Relaxed point defects in ZrTe2O8 (C2/c)

Each is one defect in a periodic cell, named by the atoms that it adds and removes. Nearby atoms may have rearranged, and its site needn't be the most stable one. Unless it was free, the lattice is the bulk crystal's, which may come from another functional.

One interstitial K atom (KO64Te16Zr8, atomic moments summing to 0.9 μB), loosely relaxed in r2SCAN:
89
Lattice="-0.5734 0 10.0958 9.4362 0 4.9211 0 11.785 0" pbc="T T T"
Te 2.408 6.72 1.288
O 3.516 8.064 1.897
O 3.559 2.048 1.988
O 3.399 11.111 2.042
O 3.297 5.323 2.277
O 1.301 0.561 2.655
O 0.971 3.888 2.945
O 1.209 6.557 2.855
O 1.094 9.62 3.036
Zr -0.172 8.161 3.561
Te 2.253 10.959 3.599
Zr 4.635 2.362 3.716
Te 2.172 4.992 3.816
Te 6.991 10.972 3.854
O 3.286 3.671 4.449
O 8.277 3.903 4.45
O 8.194 9.628 4.359
O 8.075 6.575 4.53
O 3.399 9.812 4.464
O 3.267 0.752 4.586
O 7.941 0.567 4.806
O 3.089 6.4 4.775
O 5.982 5.334 5.13
O 1.195 11.366 5.125
O 5.694 2.079 5.415
O 0.994 5.169 5.396
O 0.791 7.868 5.389
O 5.756 8.036 5.433
O 5.838 11.11 5.401
O 0.932 2.196 5.623
Te 6.882 6.733 6.101
Te 2.126 0.9 6.187
Zr 9.337 3.58 6.16
Zr 4.464 9.398 6.156
Te 6.854 0.964 6.337
Te 1.975 6.76 6.302
O 8.131 7.877 6.838
O 8.021 2.284 6.908
O 3.085 8.117 6.88
O 3.257 2.047 7.058
O 7.932 5.202 7.057
O 3.103 11.056 7.098
O 2.942 5.391 7.278
O 7.782 11.343 7.266
O 0.997 0.402 7.687
O 5.848 6.439 7.68
O 5.666 0.837 7.839
O 5.511 9.644 7.805
O 0.859 6.618 7.939
O 0.661 3.906 7.991
O 5.649 3.752 8.054
O 0.897 9.476 8.334
Te 6.8 5.056 8.67
Zr 4.367 2.383 8.755
Te 1.873 5.024 8.827
Te 6.666 10.822 8.768
Te 2.019 10.903 8.753
O 7.894 9.428 9.156
O 3.005 3.703 9.439
O 7.982 3.912 9.512
O 2.945 0.768 9.606
O 7.83 6.624 9.565
O 3.248 9.834 9.611
O 2.85 6.407 9.8
O 7.67 0.44 9.924
O 5.72 5.45 10.209
O 0.897 11.301 10.262
O 0.763 5.186 10.448
O 5.369 2.073 10.477
O 0.641 2.243 10.604
O 0.575 7.859 10.643
O 5.632 8.197 10.637
O 5.456 11.15 10.667
Te 1.802 0.941 11.206
Zr 9.022 3.522 11.221
Te 6.707 6.797 11.194
K 9.022 10.056 11.237
Te 6.501 0.9 11.358
Zr 4.253 9.489 11.368
O 7.667 2.249 11.931
O 7.668 5.183 12.089
O 7.914 7.865 12.125
O 7.484 11.417 12.461
O 5.597 6.432 12.721
O 5.396 0.779 13.007
O 5.353 3.71 13.06
O 5.262 9.801 13.106
Te 6.505 5.01 13.675
Zr 8.894 8.184 13.932
